Relaxed structures from a DFT study of the reaction N-H* + HfCp(NMe2)3 → N-Hf(C5H5)(NMe2)2* + HNMe2 (first ligand exchange) on β-Si3N4(0001) with 6.0 NH2 and 6.0 NH per nm²

They can include metastable forms and reference structures, such as a clean host or a free molecule. Learned potentials proposed many of the starting structures, and made any amorphous part.

A slab (C9H61HfN71Si45), relaxed in r2SCAN+rVV10 with the first 60 atoms held:
187
Lattice="13.1581 0 0 -6.5791 11.3953 0 0 0 30" pbc="T T F"
H 10.907 0.976 6
H 6.859 1.361 6
H 1.971 1.461 6
H 4.328 4.775 6
H 0.28 5.159 6
H 8.55 5.26 6
H -2.251 8.573 6
H 6.859 8.958 6
H 1.971 9.058 6
H 4.546 1.866 6.36
H -0.657 2.727 6.36
H 9.269 3.005 6.359
H -2.033 5.664 6.36
H 5.922 6.525 6.36
H 2.689 6.803 6.359
H 4.546 9.463 6.36
H -0.657 10.323 6.36
H -3.89 10.602 6.359
N 8.772 0 7.197
Si 10.487 0.212 7.197
Si 7.731 1.379 7.197
Si 1.52 2.207 7.197
N -0.203 2.392 7.197
N 4.609 2.426 7.197
N 8.752 2.779 7.197
N 2.193 3.798 7.197
Si 3.908 4.011 7.197
Si 1.152 5.177 7.197
Si 8.099 6.006 7.197
N -1.97 6.225 7.197
N 6.376 6.191 7.197
N 2.173 6.577 7.197
N -4.386 7.597 7.197
Si -2.672 7.809 7.197
Si 7.731 8.975 7.197
Si 1.52 9.804 7.197
N -0.203 9.989 7.197
N 4.609 10.023 7.197
N -4.406 10.375 7.197
N 4.386 0 8.649
N 10.985 1.02 8.649
N 1.97 1.372 8.649
N 6.783 1.406 8.649
Si 5.059 1.591 8.649
Si -1.152 2.42 8.649
Si 9.251 3.586 8.649
N -2.193 3.799 8.649
N 4.406 4.818 8.649
N 0.203 5.205 8.649
N 8.549 5.171 8.649
Si -1.52 5.389 8.649
Si 5.427 6.218 8.649
Si 2.672 7.384 8.649
N 4.386 7.597 8.649
N -2.173 8.617 8.649
N 1.97 8.969 8.649
N 6.782 9.003 8.649
Si 5.059 9.188 8.649
Si -1.152 10.017 8.649
Si -3.908 11.183 8.649
Si 10.49 0.199 10.098
Si 7.739 1.389 10.103
Si 1.507 2.209 10.101
N -0.216 2.393 10.091
N 4.616 2.413 10.094
N 8.761 2.791 10.093
N 2.193 3.8 10.133
Si 3.914 3.998 10.101
Si 1.16 5.192 10.101
Si 8.084 6.006 10.101
N -1.962 6.211 10.093
N 6.359 6.191 10.095
N 2.179 6.596 10.099
N -4.387 7.597 10.13
Si -2.665 7.797 10.1
Si 7.737 8.987 10.1
Si 1.506 9.801 10.114
N -0.219 9.986 10.094
N 4.613 10.007 10.095
N -4.4 10.389 10.094
N 2.192 11.393 10.13
N 10.994 1.001 11.545
N 4.385 -0.001 11.643
N 1.953 1.376 11.556
N 6.796 1.426 11.555
Si 5.078 1.585 11.554
Si -1.161 2.405 11.55
Si 9.249 3.601 11.554
N -2.19 3.795 11.641
N 4.41 4.799 11.557
N 0.218 5.223 11.556
N 8.53 5.173 11.554
Si -1.503 5.381 11.552
Si 5.412 6.207 11.555
Si 2.658 7.408 11.564
N -2.168 8.597 11.554
N 1.941 8.978 11.586
N 6.79 9.016 11.554
Si 5.069 9.182 11.557
Si -1.163 10.005 11.554
Si -3.911 11.198 11.554
N 4.38 7.595 11.656
N -0.153 2.423 12.929
N 4.563 2.446 12.937
N 8.757 2.733 12.937
N -2.023 6.241 12.931
N 6.42 6.22 12.935
N -0.167 10.034 12.937
N 4.551 10.051 12.938
N -4.402 10.317 12.935
Si 10.472 0.238 13.009
Si 7.725 1.374 13.021
Si 1.539 2.206 13.019
Si 3.902 4.017 13.018
Si 1.142 5.153 13.019
Si 8.114 6.002 13.018
N 2.179 6.519 12.953
Si -2.687 7.812 13.008
Si 7.725 8.955 13.01
Si 1.527 9.824 13.068
N 8.771 0.013 13.172
N 2.196 3.797 13.19
N 8.768 7.592 13.177
H 4.161 1.813 13.627
H 9.514 2.674 13.62
H -0.5 3.097 13.611
H -2.442 5.609 13.612
H 2.973 6.428 13.589
H 6.082 6.896 13.619
H 4.166 9.422 13.639
H -3.644 10.271 13.616
H -0.519 10.718 13.606
N 10.913 1.144 14.405
N 6.738 1.305 14.432
N 2.095 1.373 14.428
N 4.359 4.921 14.421
N 0.126 5.072 14.413
N 8.673 5.177 14.429
H 1.747 8.013 14.35
N -2.229 8.699 14.416
N 6.721 8.899 14.423
H 11.897 1.346 14.512
H 5.346 5.11 14.529
H -1.237 8.858 14.525
N 1.922 9.004 14.538
H 6.087 9.68 14.53
H 1.782 0.422 14.56
H 6.082 2.052 14.605
H 8.379 4.22 14.562
H -0.546 5.81 14.564
H 10.538 0.689 15.232
H 7.218 1.014 15.274
H 2.034 1.906 15.285
H 3.952 4.59 15.286
H 0.566 4.774 15.271
H 8.608 5.711 15.284
H -2.64 8.364 15.276
H 7.252 8.755 15.273
H 2.218 6.251 15.605
H -0.761 10.375 15.689
H 4.594 7.183 16.374
C 2.421 6.754 16.535
H 5.663 11.21 16.494
Hf 2.217 9.306 16.558
H 5.296 9.488 16.636
C -0.736 10.509 16.765
C 3.678 7.256 16.944
H 5.481 0.132 16.972
C 5.064 10.47 17.048
N 3.644 10.757 16.952
H 10.58 1.444 17.136
H -1.459 9.813 17.221
N 0.599 10.316 17.286
H 8.91 0.938 17.428
H 0.415 6.842 17.496
C 1.471 7.069 17.529
C 9.952 0.652 17.569
H 5.415 10.493 18.093
C 3.504 7.876 18.206
H 10.166 0.639 18.65
C 2.143 7.759 18.566
C 0.632 10.654 18.698
H 4.273 8.358 18.79
H 6.928 0.31 18.856
H 1.632 10.525 19.119
H -0.066 10.035 19.283
H 1.692 8.132 19.472

A slab (C9H61HfN71Si45), relaxed in r2SCAN+rVV10 with the first 60 atoms held:
187
Lattice="13.1581 0 0 -6.5791 11.3953 0 0 0 30" pbc="T T F"
H 10.907 0.976 6
H 6.859 1.361 6
H 1.971 1.461 6
H 4.328 4.775 6
H 0.28 5.159 6
H 8.55 5.26 6
H -2.251 8.573 6
H 6.859 8.958 6
H 1.971 9.058 6
H 4.546 1.866 6.36
H -0.657 2.727 6.36
H 9.269 3.005 6.359
H -2.033 5.664 6.36
H 5.922 6.525 6.36
H 2.689 6.803 6.359
H 4.546 9.463 6.36
H -0.657 10.323 6.36
H -3.89 10.602 6.359
N 8.772 0 7.197
Si 10.487 0.212 7.197
Si 7.731 1.379 7.197
Si 1.52 2.207 7.197
N -0.203 2.392 7.197
N 4.609 2.426 7.197
N 8.752 2.779 7.197
N 2.193 3.798 7.197
Si 3.908 4.011 7.197
Si 1.152 5.177 7.197
Si 8.099 6.006 7.197
N -1.97 6.225 7.197
N 6.376 6.191 7.197
N 2.173 6.577 7.197
N -4.386 7.597 7.197
Si -2.672 7.809 7.197
Si 7.731 8.975 7.197
Si 1.52 9.804 7.197
N -0.203 9.989 7.197
N 4.609 10.023 7.197
N -4.406 10.375 7.197
N 4.386 0 8.649
N 10.985 1.02 8.649
N 1.97 1.372 8.649
N 6.783 1.406 8.649
Si 5.059 1.591 8.649
Si -1.152 2.42 8.649
Si 9.251 3.586 8.649
N -2.193 3.799 8.649
N 4.406 4.818 8.649
N 0.203 5.205 8.649
N 8.549 5.171 8.649
Si -1.52 5.389 8.649
Si 5.427 6.218 8.649
Si 2.672 7.384 8.649
N 4.386 7.597 8.649
N -2.173 8.617 8.649
N 1.97 8.969 8.649
N 6.782 9.003 8.649
Si 5.059 9.188 8.649
Si -1.152 10.017 8.649
Si -3.908 11.183 8.649
Si 10.491 0.2 10.101
Si 7.74 1.388 10.098
Si 1.505 2.208 10.101
N -0.22 2.393 10.095
N 4.612 2.412 10.089
N 8.763 2.79 10.093
N 2.191 3.8 10.133
Si 3.912 3.998 10.098
Si 1.159 5.192 10.104
Si 8.086 6.006 10.101
N -1.961 6.211 10.095
N 6.36 6.19 10.095
N 2.181 6.595 10.1
N -4.386 7.597 10.131
Si -2.664 7.797 10.101
Si 7.738 8.987 10.099
Si 1.507 9.799 10.115
N -0.218 9.985 10.095
N 4.615 10.008 10.095
N -4.401 10.388 10.092
N 2.193 11.392 10.131
N 6.791 1.424 11.543
Si 5.073 1.578 11.543
N 10.987 1.003 11.554
N 1.948 1.375 11.555
Si -1.165 2.407 11.556
Si 9.248 3.599 11.555
N 4.411 4.797 11.554
N 0.217 5.226 11.561
N 8.533 5.173 11.553
Si -1.505 5.388 11.559
Si 5.415 6.204 11.555
Si 2.663 7.405 11.565
N -2.167 8.598 11.553
N 1.943 8.974 11.585
N 6.792 9.016 11.552
Si 5.072 9.184 11.556
Si -1.159 10.003 11.558
Si -3.912 11.199 11.551
N -2.194 11.389 11.637
N -2.191 3.8 11.65
N 4.385 7.595 11.66
N -0.161 2.414 12.939
N 4.54 2.433 12.918
N 8.752 2.725 12.936
N 6.425 6.219 12.935
N -2.018 6.254 12.943
N -0.166 10.025 12.946
N 4.554 10.052 12.937
N -4.404 10.324 12.933
Si 10.467 0.234 13.019
Si 7.714 1.366 13.009
Si 1.532 2.203 13.02
Si 3.894 4.006 13.006
Si 1.142 5.155 13.025
Si 8.121 6.005 13.015
N 2.191 6.512 12.955
Si -2.683 7.829 13.016
Si 7.729 8.961 13.007
Si 1.528 9.812 13.072
N 8.764 0.01 13.18
N 2.189 3.794 13.187
N 8.77 7.596 13.177
H 4.128 1.799 13.601
H 9.505 2.671 13.621
H -0.508 3.08 13.627
H -2.445 5.621 13.619
H 2.983 6.397 13.59
H 6.105 6.918 13.603
H 4.156 9.421 13.628
H -3.643 10.267 13.611
H -0.514 10.703 13.624
H 1.889 7.986 14.322
N 10.901 1.113 14.44
N 6.679 1.313 14.385
N 2.094 1.372 14.427
N 4.369 4.89 14.409
N 0.135 5.084 14.425
N 8.68 5.176 14.425
N -2.266 8.751 14.413
N 6.727 8.899 14.416
H 6.01 2.063 14.483
H 5.354 5.095 14.502
N 1.986 8.99 14.52
H 1.792 0.418 14.561
H 11.883 1.304 14.584
H 8.373 4.223 14.557
H -0.549 5.814 14.559
H -1.293 8.985 14.554
H 6.085 9.668 14.555
H 4.609 7.366 15.182
H 10.476 0.703 15.266
H 7.158 1.13 15.252
H 2.04 1.905 15.284
H 3.986 4.545 15.278
H 0.597 4.834 15.287
H 8.612 5.71 15.281
H -2.692 8.427 15.269
H 7.229 8.672 15.263
H -0.184 7.656 16.043
C 4.258 7.531 16.187
H 2.54 6.125 16.345
Hf 2.412 9.218 16.527
H 8.634 1.574 16.631
C 3.169 6.873 16.807
H 7.498 0.221 16.906
H 5.602 9.133 16.923
C -0.325 7.96 17.083
C 4.771 8.47 17.103
N 2.955 11.112 17.138
C 8.44 0.673 17.232
H -1.373 8.274 17.203
H 10.963 1.263 17.335
N 0.584 9.026 17.435
H -0.187 7.068 17.721
H 4.995 11.034 17.663
C 10.707 0.286 17.771
C 3.031 7.39 18.121
H 8.293 1.006 18.272
C 4.016 8.381 18.303
H 10.537 0.457 18.846
H 2.284 7.096 18.843
C 0.377 9.442 18.805
H -0.621 9.886 18.94
H 1.116 10.189 19.105
H 4.158 8.982 19.189
H 0.45 8.597 19.511

A slab (C9H61HfN71Si45), relaxed in r2SCAN+rVV10 with the first 60 atoms held:
187
Lattice="13.1581 0 0 -6.5791 11.3953 0 0 0 30" pbc="T T F"
H 10.907 0.976 6
H 6.859 1.361 6
H 1.971 1.461 6
H 4.328 4.775 6
H 0.28 5.159 6
H 8.55 5.26 6
H -2.251 8.573 6
H 6.859 8.958 6
H 1.971 9.058 6
H 4.546 1.866 6.36
H -0.657 2.727 6.36
H 9.268 3.005 6.359
H -2.033 5.664 6.36
H 5.922 6.525 6.36
H 2.69 6.803 6.359
H 4.546 9.463 6.36
H -0.657 10.323 6.36
H -3.89 10.602 6.359
N 8.772 0 7.197
Si 10.487 0.212 7.197
Si 7.731 1.378 7.197
Si 1.52 2.207 7.197
N -0.203 2.392 7.197
N 4.609 2.426 7.197
N 8.752 2.779 7.197
N 2.193 3.798 7.197
Si 3.908 4.011 7.197
Si 1.152 5.177 7.197
Si 8.099 6.006 7.197
N -1.97 6.225 7.197
N 6.376 6.19 7.197
N 2.173 6.577 7.197
N -4.386 7.597 7.197
Si -2.672 7.809 7.197
Si 7.731 8.975 7.197
Si 1.52 9.804 7.197
N -0.203 9.989 7.197
N 4.609 10.023 7.197
N -4.406 10.375 7.197
N 4.386 0 8.649
N 10.985 1.02 8.649
N 1.97 1.372 8.649
N 6.782 1.406 8.649
Si 5.059 1.591 8.649
Si -1.152 2.42 8.649
Si 9.251 3.586 8.649
N -2.193 3.798 8.649
N 4.406 4.818 8.649
N 0.203 5.205 8.649
N 8.549 5.171 8.649
Si -1.52 5.39 8.649
Si 5.427 6.218 8.649
Si 2.672 7.384 8.649
N 4.386 7.597 8.649
N -2.173 8.617 8.649
N 1.97 8.969 8.649
N 6.782 9.003 8.649
Si 5.059 9.188 8.649
Si -1.152 10.017 8.649
Si -3.908 11.183 8.649
Si 10.49 0.199 10.098
Si 7.738 1.39 10.103
Si 1.507 2.209 10.101
N -0.216 2.393 10.091
N 4.616 2.413 10.095
N 8.761 2.791 10.093
N 2.193 3.8 10.132
Si 3.914 3.998 10.102
Si 1.16 5.192 10.102
Si 8.084 6.006 10.102
N -1.962 6.211 10.094
N 6.358 6.191 10.096
N 2.179 6.596 10.1
N -4.387 7.597 10.131
Si -2.666 7.796 10.1
Si 7.736 8.987 10.101
Si 1.506 9.801 10.115
N -0.219 9.986 10.095
N 4.613 10.007 10.095
N -4.401 10.389 10.094
N 2.192 11.393 10.13
N 10.994 1.001 11.545
N 4.385 -0.001 11.644
N 1.953 1.376 11.556
N 6.796 1.427 11.556
Si 5.077 1.585 11.555
Si -1.161 2.406 11.55
Si 9.248 3.601 11.554
N -2.19 3.796 11.642
N 4.41 4.799 11.558
N 0.218 5.224 11.557
N 8.53 5.173 11.555
Si -1.503 5.382 11.552
Si 5.413 6.206 11.556
Si 2.658 7.408 11.565
N -2.168 8.597 11.554
N 1.941 8.978 11.586
N 6.79 9.016 11.555
Si 5.068 9.183 11.557
Si -1.164 10.004 11.555
Si -3.911 11.199 11.555
N 4.38 7.596 11.656
N -0.153 2.425 12.929
N 4.562 2.446 12.937
N 8.757 2.733 12.938
N -2.024 6.241 12.932
N 6.42 6.22 12.936
N -0.167 10.034 12.938
N 4.551 10.051 12.937
N -4.402 10.317 12.936
Si 10.472 0.238 13.009
Si 7.725 1.375 13.022
Si 1.539 2.207 13.02
Si 3.902 4.017 13.018
Si 1.142 5.154 13.02
Si 8.114 6.002 13.019
N 2.18 6.52 12.954
Si -2.687 7.813 13.009
Si 7.725 8.956 13.011
Si 1.526 9.824 13.068
N 8.771 0.014 13.173
N 2.196 3.798 13.191
N 8.767 7.592 13.179
H 4.16 1.812 13.627
H 9.513 2.675 13.621
H -0.5 3.098 13.611
H -2.441 5.608 13.613
H 2.974 6.428 13.589
H 6.081 6.896 13.62
H 4.169 9.422 13.64
H -3.643 10.271 13.616
H -0.52 10.716 13.608
N 10.915 1.145 14.404
N 6.737 1.305 14.433
N 2.093 1.373 14.429
N 4.359 4.92 14.422
N 0.128 5.075 14.416
N 8.673 5.176 14.43
H 1.746 8.014 14.356
N -2.229 8.698 14.417
N 6.721 8.901 14.425
H 11.9 1.346 14.508
H 5.347 5.109 14.529
H -1.237 8.855 14.528
N 1.922 9.006 14.54
H 6.089 9.684 14.534
H 1.782 0.42 14.556
H 6.08 2.052 14.604
H 8.379 4.219 14.564
H -0.544 5.813 14.567
H 10.544 0.686 15.231
H 7.217 1.017 15.276
H 2.026 1.903 15.286
H 3.956 4.584 15.286
H 0.571 4.78 15.273
H 8.607 5.711 15.285
H -2.642 8.363 15.277
H 7.253 8.755 15.273
H 2.235 6.258 15.61
H -0.761 10.366 15.694
H 4.611 7.207 16.36
C 2.442 6.765 16.538
H 5.659 11.246 16.504
Hf 2.223 9.314 16.558
H 5.31 9.521 16.658
C -0.738 10.498 16.77
C 3.699 7.274 16.937
N 3.642 10.775 16.95
H 5.474 0.119 16.978
H 10.549 1.469 17.112
C 5.063 10.505 17.059
H -1.456 9.797 17.226
N 0.599 10.313 17.289
H 8.887 0.944 17.409
H 0.442 6.842 17.516
C 1.498 7.075 17.539
C 9.932 0.674 17.553
H 5.405 10.54 18.106
C 3.531 7.895 18.199
H 10.145 0.673 18.634
C 2.173 7.771 18.57
C 0.633 10.65 18.701
H 4.302 8.384 18.776
H 6.919 0.303 18.861
H 1.637 10.532 19.119
H -0.055 10.023 19.29
H 1.727 8.143 19.48

A slab (C9H61HfN71Si45), relaxed in r2SCAN+rVV10 with the first 60 atoms held:
187
Lattice="13.1581 0 0 -6.5791 11.3953 0 0 0 30" pbc="T T F"
H 10.907 0.976 6
H 6.859 1.361 6
H 1.971 1.461 6
H 4.328 4.775 6
H 0.28 5.159 6
H 8.55 5.26 6
H -2.251 8.573 6
H 6.859 8.958 6
H 1.971 9.058 6
H 4.546 1.866 6.36
H -0.657 2.727 6.36
H 9.268 3.005 6.359
H -2.033 5.664 6.36
H 5.922 6.525 6.36
H 2.69 6.803 6.359
H 4.546 9.463 6.36
H -0.657 10.323 6.36
H -3.89 10.602 6.359
N 8.772 0 7.197
Si 10.487 0.212 7.197
Si 7.731 1.378 7.197
Si 1.52 2.207 7.197
N -0.203 2.392 7.197
N 4.609 2.426 7.197
N 8.752 2.779 7.197
N 2.193 3.798 7.197
Si 3.908 4.011 7.197
Si 1.152 5.177 7.197
Si 8.099 6.006 7.197
N -1.97 6.225 7.197
N 6.376 6.19 7.197
N 2.173 6.577 7.197
N -4.386 7.597 7.197
Si -2.672 7.809 7.197
Si 7.731 8.975 7.197
Si 1.52 9.804 7.197
N -0.203 9.989 7.197
N 4.609 10.023 7.197
N -4.406 10.375 7.197
N 4.386 0 8.649
N 10.985 1.02 8.649
N 1.97 1.372 8.649
N 6.782 1.406 8.649
Si 5.059 1.591 8.649
Si -1.152 2.42 8.649
Si 9.251 3.586 8.649
N -2.193 3.798 8.649
N 4.406 4.818 8.649
N 0.203 5.205 8.649
N 8.549 5.171 8.649
Si -1.52 5.39 8.649
Si 5.427 6.218 8.649
Si 2.672 7.384 8.649
N 4.386 7.597 8.649
N -2.173 8.617 8.649
N 1.97 8.969 8.649
N 6.782 9.003 8.649
Si 5.059 9.188 8.649
Si -1.152 10.017 8.649
Si -3.908 11.183 8.649
N 8.775 0.002 10.13
Si 10.497 0.205 10.114
Si 7.741 1.39 10.099
Si 1.503 2.206 10.102
N -0.222 2.389 10.101
N 4.615 2.413 10.092
N 8.766 2.79 10.096
N 2.19 3.796 10.131
Si 3.911 3.998 10.1
Si 1.159 5.189 10.102
Si 8.086 6.005 10.1
N -1.963 6.209 10.097
N 6.362 6.191 10.092
N 2.179 6.59 10.094
N -4.386 7.597 10.131
Si -2.665 7.797 10.102
Si 7.737 8.987 10.1
Si 1.507 9.808 10.101
N -0.219 9.991 10.094
N 4.618 10.013 10.094
N -4.398 10.388 10.096
N 6.796 1.421 11.548
N 4.406 4.81 11.548
Si 5.412 6.211 11.548
N 10.997 0.995 11.583
N 1.95 1.373 11.556
Si 5.077 1.59 11.553
Si -1.158 2.4 11.569
Si 9.252 3.597 11.559
N 0.217 5.22 11.558
N 8.535 5.17 11.552
Si -1.503 5.383 11.558
Si 2.664 7.406 11.554
N 4.383 7.599 11.64
N -2.167 8.598 11.556
N 1.948 8.975 11.553
N 6.791 9.017 11.551
Si 5.07 9.185 11.554
Si -1.161 10.005 11.557
Si -3.911 11.196 11.559
N 4.386 0.001 11.653
N -2.187 3.794 11.662
N 4.566 2.468 12.924
N 8.756 2.719 12.941
N -2.014 6.246 12.943
N 6.417 6.217 12.927
N 2.171 6.539 12.94
N -0.161 10.006 12.942
N 4.549 10.033 12.94
N -4.403 10.312 12.945
Si 7.72 1.358 13.012
Si 1.559 2.22 13.016
N -0.145 2.427 12.959
Si 3.903 4.038 13.013
Si 1.15 5.175 13.018
Si 8.108 6.004 13.009
Si -2.68 7.819 13.017
Si 7.721 8.946 13.009
Si 1.535 9.802 13.022
Si 10.473 0.216 13.063
N 2.197 3.813 13.18
N 8.775 7.59 13.174
N 2.185 11.393 13.176
H 4.146 1.839 13.609
H -0.45 3.157 13.606
H -2.45 5.615 13.616
H 2.921 6.509 13.629
H 6.084 6.894 13.613
H 4.109 9.39 13.6
H -3.619 10.217 13.593
H -0.495 10.694 13.617
H 9.484 2.701 13.651
H 11.922 1.362 14.32
N 6.693 1.296 14.394
N 2.188 1.39 14.388
N 4.343 4.934 14.426
N 0.148 5.1 14.431
N 8.652 5.179 14.423
N -2.252 8.728 14.425
N 6.705 8.845 14.404
N 2.115 9.005 14.432
H 2.011 0.403 14.476
N 10.985 0.993 14.518
H 6.04 2.054 14.526
H -0.527 5.845 14.54
H 5.99 9.554 14.496
H 8.341 4.231 14.581
H 5.325 5.131 14.56
H -1.275 8.946 14.56
H 1.794 8.078 14.661
H 2.219 9.608 15.24
H 7.163 1.05 15.251
H 2.161 1.87 15.274
H 3.916 4.596 15.277
H 0.666 4.954 15.288
H 8.596 5.73 15.268
H -2.684 8.406 15.28
H 7.206 8.704 15.27
H -6.142 11.2 15.547
H 10.99 3.692 15.586
C 0.016 0.009 16.516
Hf 10.76 0.76 16.553
C 10.684 3.808 16.628
H 9.985 4.652 16.676
H 0.568 10.879 16.745
H 0.354 2.198 16.757
H 7.867 1.086 17.047
N 10.073 2.596 17.137
H 5.778 9.427 17.116
N 2.658 10.877 17.122
C -0.029 1.268 17.155
H -1.585 4.097 17.217
C 7.904 0.031 17.326
H 1.892 8.911 17.272
C 5.922 10.474 17.337
H 3.64 9.04 17.462
C 2.698 9.539 17.682
C 12.444 1.111 18.386
H 8.688 3.51 18.441
H 1.027 11.36 18.384
C 9.541 2.815 18.466
C 5.475 11.156 18.498
H 2.558 9.554 18.774
H 9.195 1.88 18.914
H -0.919 1.894 19.1
H 10.291 3.253 19.145
H 4.918 10.72 19.314
